Relaxed surfaces of TiB2 (P6/mmm)

Miller indices refer to the conventional cell with roughly a = 3.0 Å, c = 3.2 Å. A slab's termination, or an adsorbate's site, needn't be the most stable one. Unless it was free, the lattice is the bulk crystal's, which may come from another functional.

A (0001) slab (6 B and 3 Ti atoms), relaxed in RPBE with the first 4 atoms held:
9
Lattice="3.049 0 0 -1.5245 2.6405 0 0 0 22.8179" pbc="T T F"
Ti 0 0 6.171
B 1.525 0.88 7.712
B 0 1.76 7.712
Ti 0 0 9.347
B 1.525 0.88 10.978
B 0 1.76 10.978
Ti 0 0 12.649
B 1.525 0.88 14.157
B 0 1.76 14.157

A (0001) slab with CO added as an adsorbate (24 B, 1 C, 1 O and 12 Ti atoms), relaxed in RPBE with the first 20 atoms held:
38
Lattice="6.0981 0 0 -3.049 5.2811 0 0 0 22.8179" pbc="T T F"
B 1.525 0.88 6.167
B 4.574 0.88 6.167
B 0 1.76 6.167
B 3.049 1.76 6.167
B 0 3.521 6.167
B 3.049 3.521 6.167
B -1.525 4.401 6.167
B 1.525 4.401 6.167
Ti 0 0 7.675
Ti 3.049 0 7.675
Ti -1.525 2.641 7.675
Ti 1.525 2.641 7.675
B 1.525 0.88 9.347
B 4.574 0.88 9.347
B 0 1.76 9.347
B 3.049 1.76 9.347
B 0 3.521 9.347
B 3.049 3.521 9.347
B -1.525 4.401 9.347
B 1.525 4.401 9.347
Ti 3.049 0 10.981
Ti 1.527 2.642 10.986
Ti 4.569 2.648 10.978
Ti 3.053 5.273 10.978
B -0.008 1.756 12.546
B 1.528 0.876 12.615
B 4.574 0.881 12.578
B 3.044 1.762 12.625
B -0.002 3.526 12.615
B 3.051 3.522 12.639
B -1.516 4.406 12.627
B 1.524 4.396 12.625
Ti -0.006 0.025 14.157
Ti 3.124 0.043 14.171
Ti -1.506 2.623 14.157
Ti 1.41 2.575 14.208
C 0.014 1.768 15.417
O 4.951 1.098 15.648
